Relaxed structures: P63/mmc Ti(0001) on P-3m1 Ba5Ta4O15(0001)

4 cells of Ti(0001) on 1 of Ba5Ta4O15(0001), with [2-1-10] along [11-20]; the film is strained by −1.4% and −1.4% in the plane and +0.9% along its normal. The learned potential PET-MAD placed the film on the substrate, for up to three pairs of terminations. DFT then relaxed up to 6 Å on each side of the interface, with the rest of the substrate held and the rest of the film rigid, and the same atoms of each slab alone.

The interface (Ba10O30Ta8Ti20), relaxed in r2SCAN+rVV10:
68
Lattice="5.779 0 0 -2.8895 5.0047 0 0 0 46.08" pbc="T T F"
Ba 0.001 3.341 6.677
O 1.406 0.821 6.989
O 4.361 0.809 6.993
O 2.891 3.374 6.995
Ta 5.777 0.002 7.838
Ba 2.888 1.669 9.006
O -0.001 1.703 9.309
O -1.414 4.154 9.306
O 1.416 4.152 9.309
Ta 0 3.337 10.353
Ba 0 0 11.577
O 2.889 0 11.577
O -1.445 2.502 11.577
O 1.445 2.502 11.577
Ta 2.889 1.668 12.8
O 1.459 0.842 13.829
O 4.32 0.842 13.829
O 2.889 3.32 13.829
Ba 0 3.337 14.074
Ta 0 0 15.278
O 0 1.644 16.134
O -1.466 4.183 16.134
O 1.466 4.183 16.134
Ba 2.889 1.668 16.663
Ba 0 3.337 18.273
O 1.424 0.822 18.802
O 4.355 0.822 18.802
O 2.89 3.361 18.802
Ta 0 0 19.658
Ba 2.889 1.668 20.862
O 0 1.685 21.107
O -1.431 4.162 21.107
O 1.431 4.162 21.107
Ta 0 3.337 22.135
Ba 0 0 23.359
O 2.889 0 23.359
O -1.445 2.502 23.359
O 1.445 2.502 23.359
Ta 2.891 1.667 24.497
O 1.441 0.83 25.654
O 4.34 0.831 25.653
O 2.891 3.342 25.654
Ba 0.002 3.335 25.863
Ta -2.886 5.003 26.929
Ba 2.894 1.666 27.887
O 0.004 1.602 28.046
O -1.5 4.202 28.047
O 1.504 4.201 28.046
Ti 0.002 1.69 30.006
Ti -1.428 4.162 30.008
Ti 1.427 4.159 30.006
Ti 2.891 1.666 30.631
Ti -2.888 5.004 32.421
Ti -1.385 2.532 32.544
Ti 1.395 2.531 32.548
Ti 0.004 4.936 32.545
Ti 0.002 1.666 34.839
Ti 2.892 1.666 34.839
Ti -1.443 4.169 34.839
Ti 1.447 4.169 34.839
Ti -1.443 2.5 37.22
Ti 1.446 2.5 37.22
Ti -2.888 5.002 37.22
Ti 0.002 5.002 37.22
Ti -0.007 1.668 39.408
Ti 2.882 1.668 39.408
Ti -1.452 4.17 39.408
Ti 1.437 4.17 39.408

The strained slab of P63/mmc Ti(0001) alone (Ti20), relaxed in r2SCAN+rVV10:
20
Lattice="5.779 0 0 -2.8895 5.0047 0 0 0 22.4" pbc="T T F"
Ti 0.013 1.661 6.637
Ti 2.903 1.661 6.637
Ti -1.431 4.163 6.637
Ti 1.458 4.163 6.637
Ti -1.442 2.501 8.807
Ti 1.448 2.501 8.807
Ti -2.887 5.003 8.807
Ti 0.003 5.003 8.807
Ti 0.003 1.666 11.196
Ti 2.893 1.666 11.196
Ti -1.442 4.168 11.196
Ti 1.448 4.168 11.196
Ti -1.442 2.5 13.577
Ti 1.447 2.5 13.577
Ti -2.887 5.002 13.577
Ti 0.002 5.002 13.577
Ti -0.006 1.667 15.765
Ti 2.883 1.667 15.765
Ti -1.451 4.17 15.765
Ti 1.438 4.17 15.765
